Relaxed structures: P41212 SiO2(001) on I23 Bi12GeO20(100)

4 cells of SiO2(001) on 1 of Bi12GeO20(100), with [100] along [001]; the film is strained by +2.1% and +2.1% in the plane and −1.1% along its normal. The learned potential PET-MAD placed the film on the substrate, for up to three pairs of terminations. DFT then relaxed up to 6 Å on each side of the interface, with the rest of the substrate held and the rest of the film rigid, and the same atoms of each slab alone.

The interface (48 Bi, 4 Ge, 168 O and 44 Si atoms), relaxed in r2SCAN+rVV10:
264
Lattice="10.1127 0 0 0 10.1127 0 0 0 53.76" pbc="T T F"
O 3.458 5.045 7.458
O 6.66 5.066 7.461
Bi 5 3.392 7.915
Bi 5.116 6.715 7.915
Bi 6.849 0.262 7.96
Bi 3.261 9.844 7.963
O 7.903 2.098 8.284
O 2.202 8.006 8.279
O 0.222 3.726 8.415
O 9.889 6.387 8.415
O 5.136 1.267 8.605
O 4.972 8.838 8.611
Bi 1.959 4.95 8.961
Bi 8.158 5.164 8.967
Bi 9.818 1.906 9.227
O 3.146 3.088 9.162
O 6.968 7.024 9.166
Bi 0.289 8.207 9.228
O 2.481 0.173 9.829
O 7.629 9.938 9.828
O 5.867 3.922 9.926
O 4.243 6.187 9.925
Bi 3.268 1.909 10.961
O 8.792 2.553 11.001
Ge 5.055 5.056 11.024
O 1.318 7.559 10.999
Bi 6.843 8.205 10.961
O 1.328 2.568 11.247
Bi 6.854 1.759 11.264
O 8.782 7.541 11.251
Bi 3.256 8.353 11.264
O 3.977 4.139 12.053
O 6.13 5.974 12.057
O 7.649 0.158 12.487
O 2.467 9.956 12.485
Bi 0.152 1.771 12.925
Bi 8.288 4.904 12.871
Bi 1.825 5.208 12.871
Bi 9.961 8.342 12.925
O 7.036 3.077 13.08
O 3.077 7.036 13.08
O 4.934 1.349 13.6
O 5.179 8.764 13.6
O 9.99 3.708 13.657
O 0.123 6.405 13.657
O 1.98 1.98 14.177
O 8.133 8.133 14.177
Bi 5.208 3.286 14.331
Bi 4.904 6.827 14.331
Bi 3.231 0.152 14.386
Bi 6.881 9.961 14.386
O 2.557 4.934 14.808
O 7.556 5.179 14.808
O 9.09 1.023 15.133
O 1.023 9.09 15.133
O 6.405 2.5 16.034
Bi 1.771 3.231 16.004
Bi 8.342 6.881 16.004
O 3.708 7.613 16.034
Ge 0 0 16.156
O 3.708 2.5 16.279
Bi 8.342 3.231 16.309
Bi 1.771 6.881 16.309
O 6.405 7.613 16.279
O 1.023 1.023 17.18
O 9.09 9.09 17.18
O 7.556 4.934 17.505
O 2.557 5.179 17.505
Bi 6.881 0.152 17.927
Bi 3.231 9.961 17.927
Bi 4.904 3.286 17.981
Bi 5.208 6.827 17.981
O 8.133 1.98 18.136
O 1.98 8.133 18.136
O 5.179 1.349 18.713
O 0.123 3.708 18.656
O 9.99 6.405 18.656
O 4.934 8.764 18.713
O 3.077 3.077 19.233
O 7.036 7.036 19.233
Bi 9.961 1.771 19.388
Bi 1.825 4.904 19.442
Bi 8.288 5.208 19.442
Bi 0.152 8.342 19.388
O 2.5 0.123 19.864
O 7.613 9.99 19.864
O 6.079 4.033 20.19
O 4.033 6.079 20.19
Bi 3.286 1.825 21.061
O 8.764 2.557 21.09
O 1.349 7.556 21.09
Bi 6.827 8.288 21.061
Ge 5.056 5.056 21.213
O 1.349 2.557 21.335
O 8.764 7.556 21.335
Bi 6.827 1.825 21.365
Bi 3.286 8.288 21.365
O 3.946 4.083 22.199
O 6.171 6.022 22.201
O 7.586 0.099 22.622
O 2.503 9.934 22.605
Bi 8.179 4.88 22.878
Bi 1.958 5.194 22.869
Bi 0.233 1.716 23.039
O 6.906 3.227 22.999
O 3.219 6.871 22.995
Bi 9.865 8.311 23.065
O 5.036 1.293 23.746
O 5.068 8.785 23.814
O 9.704 3.538 23.909
O 2.137 2.132 23.983
O 0.466 6.57 24.025
O 8.085 7.945 24.225
Bi 3.324 0.226 24.527
Bi 6.8 9.884 24.569
Bi 5.25 3.212 24.663
Bi 4.783 6.87 24.701
O 2.502 4.925 24.882
O 7.673 5.1 24.929
O 9.842 1.118 25.379
O 6.848 2.244 25.672
O 3.159 7.754 25.763
Bi 1.961 3.092 25.984
Bi 8.548 3.307 26.009
O 3.845 2.294 26.105
Bi 1.509 6.626 26.134
Bi 8.046 6.898 26.184
O 6.201 7.737 26.198
O 0.119 8.571 26.455
Ge 0.003 0.136 26.778
O 1.57 0.762 27.472
O 7.474 4.715 27.515
O 2.498 4.845 27.478
O 8.643 0.521 27.724
Si 2.28 1.1 28.921
O 2.452 2.712 29.014
Si 2.754 4.329 28.969
Si 7.789 4.266 29.021
Si 7.865 1.005 29.068
O 7.832 2.628 29.099
O 3.729 0.426 29.199
O 6.359 0.406 29.21
O 4.258 4.711 29.414
O 9.283 4.829 29.387
O 1.246 0.485 29.986
O 1.737 5.043 30.017
O 6.771 4.892 30.106
Si 5.042 0.435 30.169
O 8.702 0.404 30.307
Si 0.255 4.77 30.585
Si 5.26 5.197 30.581
Si 0.026 10.099 30.898
O 5.113 1.816 31.025
O 5.095 6.75 30.98
O 0.121 8.499 31.086
O 0.214 3.259 31.171
O 4.984 9.317 31.23
O 10.06 5.901 31.695
O 4.945 4.334 31.903
Si 4.835 7.925 32.067
O 0.133 0.795 32.292
Si 4.812 2.777 32.285
Si 9.914 7.41 32.25
Si 9.932 2.376 32.462
O 3.27 2.511 32.723
O 8.364 2.619 32.726
O 3.351 7.753 32.709
O 8.407 7.624 32.762
O 5.892 7.835 33.308
O 5.858 2.559 33.499
O 0.816 7.668 33.477
O 0.734 2.842 33.688
Si 2.319 2.911 33.961
Si 7.376 2.911 33.961
Si 2.319 7.967 33.961
Si 7.376 7.967 33.961
O 2.525 4.445 34.422
O 7.581 4.445 34.422
O 2.525 9.501 34.422
O 7.581 9.501 34.422
O 2.637 1.917 35.194
O 7.693 1.917 35.194
O 2.637 6.973 35.194
O 7.693 6.973 35.194
Si 2.839 0.382 35.655
Si 7.895 0.382 35.655
Si 2.839 5.438 35.655
Si 7.895 5.438 35.655
O 4.373 0.18 36.116
O 9.429 0.18 36.116
O 4.373 5.236 36.116
O 9.429 5.236 36.116
O 1.844 0.06 36.887
O 6.901 0.06 36.887
O 1.844 5.116 36.887
O 6.901 5.116 36.887
Si 0.309 4.921 37.351
Si 5.366 4.921 37.351
Si 0.309 9.977 37.351
Si 5.366 9.977 37.351
O 0.101 3.388 37.812
O 5.157 3.388 37.812
O 0.101 8.444 37.812
O 5.157 8.444 37.812
O 5.048 0.859 38.584
O 10.104 0.859 38.584
O 5.048 5.915 38.584
O 10.104 5.915 38.584
Si 4.847 2.394 39.046
Si 9.903 2.394 39.046
Si 4.847 7.45 39.046
Si 9.903 7.45 39.046
O 3.313 2.594 39.509
O 8.369 2.594 39.509
O 3.313 7.65 39.509
O 8.369 7.65 39.509
O 0.784 2.717 40.278
O 5.841 2.717 40.278
O 0.784 7.774 40.278
O 5.841 7.774 40.278
Si 2.319 2.911 40.742
Si 7.376 2.911 40.742
Si 2.319 7.967 40.742
Si 7.376 7.967 40.742
O 2.525 4.445 41.203
O 7.581 4.445 41.203
O 2.525 9.501 41.203
O 7.581 9.501 41.203
O 2.638 1.92 41.98
O 7.694 1.92 41.98
O 2.638 6.976 41.98
O 7.694 6.976 41.98
Si 2.821 0.381 42.44
Si 7.877 0.381 42.44
Si 2.821 5.437 42.44
Si 7.877 5.437 42.44
O 4.349 0.17 42.918
O 9.405 0.17 42.918
O 4.349 5.226 42.918
O 9.405 5.226 42.918
O 1.821 0.09 43.672
O 6.877 0.09 43.672
O 1.821 5.146 43.672
O 6.877 5.146 43.672
Si 0.299 4.96 44.158
Si 5.355 4.96 44.158
Si 0.299 10.016 44.158
Si 5.355 10.016 44.158
O 0.142 3.432 44.666
O 5.198 3.432 44.666
O 0.142 8.488 44.666
O 5.198 8.488 44.666
O 4.989 0.945 45.341
O 10.046 0.945 45.341
O 4.989 6.001 45.341
O 10.046 6.001 45.341
Si 4.338 2.396 45.539
Si 9.395 2.396 45.539
Si 4.338 7.453 45.539
Si 9.395 7.453 45.539
O 3.067 2.714 46.292
O 8.123 2.714 46.292
O 3.067 7.77 46.292
O 8.123 7.77 46.292

The strained slab of P41212 SiO2(001) alone (88 O and 44 Si atoms), relaxed in r2SCAN+rVV10:
132
Lattice="10.1127 0 0 0 10.1127 0 0 0 32" pbc="T T F"
O 4.843 3.473 7.226
O 9.9 8.502 7.219
O 2.628 2.183 8.395
O 7.063 2.193 8.403
Si 3.657 3.426 8.396
Si 6.035 3.434 8.393
O 2.009 7.242 8.412
O 7.678 7.248 8.416
Si 0.981 8.483 8.386
Si 8.716 8.483 8.393
O 6.964 4.745 8.504
O 2.753 4.753 8.503
O 1.91 9.796 8.479
O 7.825 9.821 8.48
Si 7.292 0.929 9.398
Si 2.148 0.997 9.397
Si 2.217 5.979 9.411
Si 7.187 6.065 9.416
O 4.845 3.323 9.554
O 9.905 8.393 9.551
O 5.866 0.669 10.08
O 0.777 5.733 10.071
O 0.763 1.267 10.174
O 5.789 6.335 10.17
O 3.279 0.866 10.523
O 8.346 1.184 10.588
O 8.306 5.936 10.556
O 3.259 6.228 10.614
Si 4.723 0.734 11.212
Si 9.763 5.793 11.219
Si 9.769 0.869 11.292
Si 4.695 5.926 11.299
O 9.787 4.317 11.842
O 4.735 9.373 11.841
O 4.79 4.436 11.888
O 9.845 9.493 11.889
O 4.921 1.855 12.372
O 9.977 6.91 12.378
O 9.944 1.814 12.579
O 4.881 6.87 12.585
Si 0.037 3.33 13.036
Si 5.093 3.33 13.036
Si 0.037 8.386 13.036
Si 5.093 8.386 13.036
O 1.571 3.535 13.497
O 6.627 3.535 13.497
O 1.571 8.591 13.497
O 6.627 8.591 13.497
O 4.099 3.647 14.269
O 9.155 3.647 14.269
O 4.099 8.704 14.269
O 9.155 8.704 14.269
Si 2.564 3.849 14.73
Si 7.62 3.849 14.73
Si 2.564 8.905 14.73
Si 7.62 8.905 14.73
O 2.362 0.327 15.191
O 7.418 0.327 15.191
O 2.362 5.383 15.191
O 7.418 5.383 15.191
O 2.242 2.855 15.962
O 7.299 2.855 15.962
O 2.242 7.911 15.962
O 7.299 7.911 15.962
Si 2.047 1.32 16.425
Si 7.103 1.32 16.425
Si 2.047 6.376 16.425
Si 7.103 6.376 16.425
O 0.513 1.111 16.887
O 5.57 1.111 16.887
O 0.513 6.168 16.887
O 5.57 6.168 16.887
O 3.041 1.002 17.658
O 8.098 1.002 17.658
O 3.041 6.058 17.658
O 8.098 6.058 17.658
Si 4.576 0.801 18.121
Si 9.632 0.801 18.121
Si 4.576 5.857 18.121
Si 9.632 5.857 18.121
O 4.776 4.323 18.584
O 9.832 4.323 18.584
O 4.776 9.379 18.584
O 9.832 9.379 18.584
O 4.9 1.795 19.352
O 9.956 1.795 19.352
O 4.9 6.851 19.352
O 9.956 6.851 19.352
Si 0.037 3.33 19.817
Si 5.093 3.33 19.817
Si 0.037 8.386 19.817
Si 5.093 8.386 19.817
O 1.571 3.535 20.278
O 6.627 3.535 20.278
O 1.571 8.591 20.278
O 6.627 8.591 20.278
O 4.102 3.648 21.055
O 9.158 3.648 21.055
O 4.102 8.704 21.055
O 9.158 8.704 21.055
Si 2.563 3.831 21.515
Si 7.619 3.831 21.515
Si 2.563 8.887 21.515
Si 7.619 8.887 21.515
O 2.352 0.303 21.993
O 7.408 0.303 21.993
O 2.352 5.359 21.993
O 7.408 5.359 21.993
O 2.272 2.831 22.747
O 7.328 2.831 22.747
O 2.272 7.888 22.747
O 7.328 7.888 22.747
Si 2.086 1.309 23.232
Si 7.142 1.309 23.232
Si 2.086 6.365 23.232
Si 7.142 6.365 23.232
O 0.558 1.152 23.741
O 5.614 1.152 23.741
O 0.558 6.209 23.741
O 5.614 6.209 23.741
O 3.127 0.943 24.416
O 8.183 0.943 24.416
O 3.127 6 24.416
O 8.183 6 24.416
Si 4.579 0.292 24.614
Si 9.635 0.292 24.614
Si 4.579 5.349 24.614
Si 9.635 5.349 24.614
O 4.896 4.077 25.367
O 9.952 4.077 25.367
O 4.896 9.133 25.367
O 9.952 9.133 25.367

The interface (48 Bi, 4 Ge, 168 O and 44 Si atoms), relaxed in r2SCAN+rVV10:
264
Lattice="10.1127 0 0 0 10.1127 0 0 0 51.84" pbc="T T F"
O 8.972 1.001 6.611
O 1.145 9.11 6.614
Ge 0.001 0 7.45
Bi 8.149 2.859 7.447
Bi 1.971 7.251 7.442
O 6.221 2.245 7.506
O 3.896 7.87 7.512
Bi 1.538 3.21 7.83
Bi 8.581 6.895 7.83
O 3.36 2.311 8.015
O 6.755 7.786 8.014
O 0.919 1.095 8.521
O 9.195 9.016 8.52
O 7.653 5.002 8.678
O 2.462 5.104 8.676
Bi 6.803 0.087 9.14
Bi 4.951 3.212 9.091
Bi 5.166 6.891 9.094
Bi 3.314 10.018 9.142
O 8.195 2.045 9.425
O 1.918 8.063 9.422
O 0.509 3.506 9.763
O 9.601 6.607 9.764
O 5.13 1.319 10.01
O 4.985 8.787 10.011
Bi 9.955 1.7 10.691
O 3.253 3.267 10.715
Bi 2.003 4.959 10.736
Bi 8.112 5.151 10.739
O 6.859 6.84 10.718
Bi 0.159 8.413 10.69
O 2.491 0.169 11.092
O 7.625 9.943 11.091
O 6.146 4.064 11.501
O 3.967 6.046 11.498
Bi 3.286 1.825 12.34
Bi 6.827 8.288 12.34
O 8.764 2.557 12.37
O 1.349 7.556 12.37
Ge 5.056 5.056 12.492
Bi 6.827 1.825 12.645
O 1.349 2.557 12.615
O 8.764 7.556 12.615
Bi 3.286 8.288 12.645
O 4.033 4.033 13.515
O 6.079 6.079 13.515
O 7.613 0.123 13.841
O 2.5 9.99 13.841
Bi 0.152 1.771 14.317
Bi 8.288 4.904 14.263
Bi 1.825 5.208 14.263
Bi 9.961 8.342 14.318
O 7.036 3.077 14.472
O 3.077 7.036 14.472
O 4.934 1.349 14.992
O 9.99 3.708 15.049
O 0.123 6.405 15.049
O 5.179 8.764 14.992
O 1.98 1.98 15.569
O 8.133 8.133 15.569
Bi 5.208 3.286 15.724
Bi 4.904 6.827 15.724
Bi 3.231 0.152 15.778
Bi 6.881 9.961 15.778
O 2.557 4.934 16.2
O 7.556 5.179 16.2
O 9.09 1.023 16.526
O 1.023 9.09 16.526
O 6.405 2.5 17.426
Bi 1.771 3.231 17.397
Bi 8.342 6.881 17.397
O 3.708 7.613 17.426
Ge 0 0 17.549
O 3.708 2.5 17.671
Bi 8.342 3.231 17.701
Bi 1.771 6.881 17.701
O 6.405 7.613 17.671
O 1.023 1.023 18.572
O 9.09 9.09 18.572
O 7.556 4.934 18.897
O 2.557 5.179 18.897
Bi 6.881 0.152 19.319
Bi 3.231 9.961 19.319
Bi 4.904 3.286 19.374
Bi 5.208 6.827 19.374
O 8.133 1.98 19.528
O 1.98 8.133 19.528
O 0.123 3.708 20.049
O 9.99 6.405 20.049
O 5.179 1.349 20.105
O 4.934 8.764 20.105
O 3.077 3.077 20.625
O 7.036 7.036 20.625
Bi 9.961 1.771 20.78
Bi 1.825 4.904 20.835
Bi 8.288 5.208 20.835
Bi 0.152 8.342 20.78
O 2.468 0.153 21.234
O 7.592 9.929 21.243
O 6.034 4.09 21.462
O 4.069 6.255 21.531
Bi 3.269 1.87 22.443
O 8.772 2.356 22.469
Ge 5.074 5.166 22.509
Bi 6.81 8.258 22.46
O 1.321 7.745 22.66
Bi 6.761 1.951 22.804
O 1.311 2.545 22.798
Bi 3.315 8.43 22.753
O 8.77 7.638 22.884
O 3.906 4.113 23.339
O 6.218 6.019 23.522
O 2.567 0.021 23.988
O 7.393 0.143 23.967
O 9.743 4.346 24.041
Bi 9.983 2.344 24.395
Bi 10.068 8.395 24.41
Bi 1.83 5.248 24.502
O 3.361 7.099 24.462
O 7.234 3.151 24.584
O 4.973 1.666 24.913
Bi 8.185 5.137 25.204
O 0.194 6.583 25.317
Bi 5.052 3.784 25.566
O 1.595 3.233 25.828
Bi 6.714 0.376 25.901
Bi 3.308 0.585 25.882
O 4.946 9.272 25.858
O 8.073 8.645 26.246
O 2.972 5.244 26.314
Bi 3.94 7.199 26.446
O 2.134 8.577 26.484
O 8.945 3.836 26.803
O 3.919 2.906 27.151
O 6.43 4.282 27.173
Si 2.358 3.36 27.307
Si 8.371 8.414 27.817
Si 7.738 3.651 27.868
Si 1.474 8.415 27.965
O 1.858 1.918 28.054
O 9.983 8.422 28.055
O 7.587 2.085 28.332
O 7.715 7.024 28.342
O 2.181 7.015 28.38
O 1.977 4.369 28.559
O 7.675 9.628 28.668
O 2.093 9.559 28.912
O 7.901 4.522 29.238
Si 7.297 0.915 29.412
Si 1.98 1.002 29.366
Si 1.993 5.742 29.374
Si 7.358 6.008 29.562
O 5.746 0.928 29.856
O 5.773 6.113 29.899
O 0.586 1.212 30.131
O 0.573 6.055 30.058
O 3.228 1.212 30.382
O 3.195 5.874 30.441
O 8.166 1.082 30.754
O 8.195 6.4 30.892
Si 4.651 0.818 31.059
Si 4.679 5.83 31.074
Si 9.665 0.813 31.278
Si 9.672 5.87 31.29
O 9.816 9.353 31.64
O 4.854 4.347 31.659
O 9.754 4.303 31.672
O 4.731 9.431 31.672
O 4.913 1.833 32.295
O 4.855 6.9 32.281
O 9.948 1.76 32.543
O 10.082 6.812 32.525
Si 0.039 3.328 32.883
Si 5.095 3.328 32.883
Si 0.039 8.384 32.883
Si 5.095 8.384 32.883
O 1.573 3.533 33.344
O 6.629 3.533 33.344
O 1.573 8.589 33.344
O 6.629 8.589 33.344
O 4.101 3.645 34.116
O 9.157 3.645 34.116
O 4.101 8.701 34.116
O 9.157 8.701 34.116
Si 2.566 3.847 34.577
Si 7.622 3.847 34.577
Si 2.566 8.903 34.577
Si 7.622 8.903 34.577
O 2.364 0.325 35.038
O 7.42 0.325 35.038
O 2.364 5.381 35.038
O 7.42 5.381 35.038
O 2.244 2.853 35.809
O 7.301 2.853 35.809
O 2.244 7.909 35.809
O 7.301 7.909 35.809
Si 2.049 1.318 36.273
Si 7.105 1.318 36.273
Si 2.049 6.374 36.273
Si 7.105 6.374 36.273
O 0.515 1.109 36.733
O 5.572 1.109 36.733
O 0.515 6.166 36.733
O 5.572 6.166 36.733
O 3.043 1 37.505
O 8.1 1 37.505
O 3.043 6.056 37.505
O 8.1 6.056 37.505
Si 4.578 0.798 37.968
Si 9.634 0.798 37.968
Si 4.578 5.855 37.968
Si 9.634 5.855 37.968
O 4.778 4.321 38.431
O 9.834 4.321 38.431
O 4.778 9.377 38.431
O 9.834 9.377 38.431
O 4.902 1.793 39.199
O 9.958 1.793 39.199
O 4.902 6.849 39.199
O 9.958 6.849 39.199
Si 0.039 3.328 39.664
Si 5.095 3.328 39.664
Si 0.039 8.384 39.664
Si 5.095 8.384 39.664
O 1.573 3.533 40.125
O 6.629 3.533 40.125
O 1.573 8.589 40.125
O 6.629 8.589 40.125
O 4.104 3.646 40.901
O 9.16 3.646 40.901
O 4.104 8.702 40.901
O 9.16 8.702 40.901
Si 2.565 3.829 41.361
Si 7.621 3.829 41.361
Si 2.565 8.885 41.361
Si 7.621 8.885 41.361
O 2.354 0.301 41.84
O 7.41 0.301 41.84
O 2.354 5.357 41.84
O 7.41 5.357 41.84
O 2.274 2.829 42.593
O 7.33 2.829 42.593
O 2.274 7.885 42.593
O 7.33 7.885 42.593
Si 2.087 1.307 43.079
Si 7.144 1.307 43.079
Si 2.087 6.363 43.079
Si 7.144 6.363 43.079
O 0.56 1.15 43.588
O 5.616 1.15 43.588
O 0.56 6.207 43.588
O 5.616 6.207 43.588
O 3.129 0.941 44.263
O 8.185 0.941 44.263
O 3.129 5.998 44.263
O 8.185 5.998 44.263
Si 4.581 0.29 44.461
Si 9.637 0.29 44.461
Si 4.581 5.347 44.461
Si 9.637 5.347 44.461
O 4.898 4.075 45.214
O 9.954 4.075 45.214
O 4.898 9.131 45.214
O 9.954 9.131 45.214

The interface (48 Bi, 4 Ge, 168 O and 44 Si atoms), relaxed in r2SCAN+rVV10:
264
Lattice="10.1127 0 0 0 10.1127 0 0 0 51.84" pbc="T T F"
O 3.458 5.045 6.642
O 6.66 5.066 6.644
Bi 6.849 0.262 7.143
Bi 5 3.392 7.098
Bi 5.116 6.715 7.098
Bi 3.261 9.844 7.146
O 7.903 2.098 7.467
O 2.202 8.006 7.462
O 0.222 3.726 7.598
O 9.889 6.387 7.598
O 5.136 1.267 7.789
O 4.972 8.838 7.795
Bi 1.959 4.95 8.144
Bi 8.158 5.164 8.15
O 3.146 3.088 8.346
O 6.968 7.024 8.35
Bi 9.818 1.906 8.41
Bi 0.289 8.207 8.411
O 2.481 0.173 9.012
O 7.629 9.938 9.011
O 5.867 3.922 9.11
O 4.243 6.187 9.108
Bi 3.268 1.909 10.144
Bi 6.843 8.205 10.144
O 8.792 2.553 10.185
Ge 5.055 5.056 10.207
O 1.318 7.559 10.182
Bi 6.854 1.759 10.447
O 1.328 2.568 10.43
O 8.782 7.541 10.434
Bi 3.256 8.353 10.447
O 3.977 4.139 11.237
O 6.13 5.974 11.24
O 7.649 0.158 11.671
O 2.467 9.956 11.669
Bi 0.152 1.771 12.108
Bi 8.288 4.904 12.054
Bi 1.825 5.208 12.054
Bi 9.961 8.342 12.108
O 7.036 3.077 12.263
O 3.077 7.036 12.263
O 4.934 1.349 12.783
O 9.99 3.708 12.84
O 0.123 6.405 12.84
O 5.179 8.764 12.783
O 1.98 1.98 13.36
O 8.133 8.133 13.36
Bi 5.208 3.286 13.515
Bi 4.904 6.827 13.515
Bi 3.231 0.152 13.569
Bi 6.881 9.961 13.569
O 2.557 4.934 13.991
O 7.556 5.179 13.991
O 9.09 1.023 14.317
O 1.023 9.09 14.317
O 6.405 2.5 15.217
Bi 1.771 3.231 15.188
Bi 8.342 6.881 15.188
O 3.708 7.613 15.217
Ge 0 0 15.34
O 3.708 2.5 15.462
Bi 8.342 3.231 15.492
Bi 1.771 6.881 15.492
O 6.405 7.613 15.462
O 1.023 1.023 16.363
O 9.09 9.09 16.363
O 7.556 4.934 16.688
O 2.557 5.179 16.688
Bi 6.881 0.152 17.11
Bi 3.231 9.961 17.11
Bi 4.904 3.286 17.165
Bi 5.208 6.827 17.165
O 8.133 1.98 17.319
O 1.98 8.133 17.319
O 0.123 3.708 17.84
O 9.99 6.405 17.84
O 5.179 1.349 17.896
O 4.934 8.764 17.896
O 3.077 3.077 18.416
O 7.036 7.036 18.416
Bi 9.961 1.771 18.571
Bi 1.825 4.904 18.626
Bi 8.288 5.208 18.626
Bi 0.152 8.342 18.571
O 2.5 0.123 19.047
O 7.613 9.99 19.047
O 6.079 4.033 19.373
O 4.033 6.079 19.373
Bi 3.286 1.825 20.244
Bi 6.827 8.288 20.244
O 8.764 2.557 20.273
O 1.349 7.556 20.273
Ge 5.056 5.056 20.396
Bi 6.827 1.825 20.548
O 1.349 2.557 20.519
O 8.764 7.556 20.519
Bi 3.286 8.288 20.548
O 4.059 4.01 21.44
O 6.075 6.069 21.425
O 7.615 0.103 21.694
O 2.669 9.909 21.834
Bi 1.927 5.097 21.994
Bi 9.936 8.37 22.111
Bi 0.109 1.736 22.208
O 3.247 6.899 22.326
O 7.117 3.002 22.439
Bi 8.272 4.781 22.414
O 0.008 3.729 22.881
O 0.34 6.493 22.89
O 5.052 1.382 23.012
O 5.321 8.888 23.02
O 1.97 1.886 23.351
Bi 5.051 6.919 23.617
O 8.087 8.088 23.573
Bi 3.438 0.11 23.844
Bi 6.938 0.064 23.785
Bi 5.071 3.311 23.815
O 2.708 4.662 23.909
O 0.923 8.975 24.189
O 9.473 1.326 24.427
O 7.739 4.966 24.47
Bi 1.797 6.962 24.848
O 3.638 7.823 24.936
Bi 1.799 3.066 25.056
O 3.73 2.429 25.281
Ge 0.028 10.07 25.27
Bi 8.518 7.315 25.479
O 6.441 2.52 25.728
O 5.773 0.057 26.029
O 6.5 7.286 26.095
O 8.793 9.335 26.095
Bi 8.018 3.78 26.194
O 1.312 0.64 26.31
O 1.121 7.98 26.55
Si 6.057 1.338 26.887
O 6.572 4.883 27.203
Si 6.173 6.433 27.446
Si 1.164 0.707 27.934
O 7.393 1.515 27.906
O 4.617 6.617 27.878
O 4.909 1.782 27.958
Si 1.003 7.844 28.111
O 9.921 1.523 28.22
O 2.351 1.649 28.443
O 9.661 7.174 28.369
O 2.096 6.827 28.713
O 7.082 6.961 28.7
O 1.135 9.37 28.671
Si 8.537 1.373 29.038
Si 3.822 1.447 29.076
Si 3.613 6.485 29.14
Si 8.508 6.678 29.385
O 3.646 4.954 29.641
O 3.893 10.025 29.588
O 8.729 5.107 29.689
O 8.493 10.049 29.783
O 8.576 2.561 30.155
O 3.915 2.43 30.356
O 3.965 7.483 30.358
O 8.652 7.548 30.726
Si 8.978 3.983 30.835
Si 4.04 9.021 30.838
Si 3.985 3.958 30.862
Si 8.954 9.109 31.021
O 0.394 4.099 31.379
O 5.493 4.213 31.363
O 5.557 9.209 31.354
O 0.4 9.272 31.383
O 2.941 9.31 32.006
O 2.944 4.232 32.075
O 8.01 4.25 32.102
O 8.071 9.462 32.306
Si 1.436 4.482 32.596
Si 6.493 4.482 32.596
Si 1.436 9.539 32.596
Si 6.493 9.539 32.596
O 1.231 0.96 33.057
O 6.287 0.96 33.057
O 1.231 6.016 33.057
O 6.287 6.016 33.057
O 1.119 3.488 33.829
O 6.175 3.488 33.829
O 1.119 8.544 33.829
O 6.175 8.544 33.829
Si 0.917 1.953 34.29
Si 5.973 1.953 34.29
Si 0.917 7.01 34.29
Si 5.973 7.01 34.29
O 4.439 1.751 34.751
O 9.495 1.751 34.751
O 4.439 6.808 34.751
O 9.495 6.808 34.751
O 1.911 1.631 35.522
O 6.968 1.631 35.522
O 1.911 6.688 35.522
O 6.968 6.688 35.522
Si 3.446 1.436 35.985
Si 8.502 1.436 35.985
Si 3.446 6.492 35.985
Si 8.502 6.492 35.985
O 3.655 4.959 36.446
O 8.711 4.959 36.446
O 3.655 10.015 36.446
O 8.711 10.015 36.446
O 3.764 2.43 37.218
O 8.821 2.43 37.218
O 3.764 7.487 37.218
O 8.821 7.487 37.218
Si 3.965 3.965 37.68
Si 9.022 3.965 37.68
Si 3.965 9.022 37.68
Si 9.022 9.022 37.68
O 0.443 4.165 38.143
O 5.499 4.165 38.143
O 0.443 9.222 38.143
O 5.499 9.222 38.143
O 2.971 4.289 38.912
O 8.027 4.289 38.912
O 2.971 9.345 38.912
O 8.027 9.345 38.912
Si 1.436 4.482 39.377
Si 6.493 4.482 39.377
Si 1.436 9.539 39.377
Si 6.493 9.539 39.377
O 1.231 0.96 39.838
O 6.287 0.96 39.838
O 1.231 6.016 39.838
O 6.287 6.016 39.838
O 1.147 3.488 40.618
O 6.203 3.488 40.618
O 1.147 8.545 40.618
O 6.203 8.545 40.618
Si 0.951 1.952 41.08
Si 6.007 1.952 41.08
Si 0.951 7.009 41.08
Si 6.007 7.009 41.08
O 4.493 1.766 41.595
O 9.549 1.766 41.595
O 4.493 6.823 41.595
O 9.549 6.823 41.595
O 1.964 1.619 42.288
O 7.021 1.619 42.288
O 1.964 6.675 42.288
O 7.021 6.675 42.288
Si 3.485 1.485 42.816
Si 8.541 1.485 42.816
Si 3.485 6.541 42.816
Si 8.541 6.541 42.816
O 3.757 5.043 43.359
O 8.813 5.043 43.359
O 3.757 10.099 43.359
O 8.813 10.099 43.359
O 3.682 2.561 44.007
O 8.739 2.561 44.007
O 3.682 7.617 44.007
O 8.739 7.617 44.007
Si 3.007 3.984 44.315
Si 8.064 3.984 44.315
Si 3.007 9.04 44.315
Si 8.064 9.04 44.315
O 1.813 4.281 45.191
O 6.87 4.281 45.191
O 1.813 9.337 45.191
O 6.87 9.337 45.191
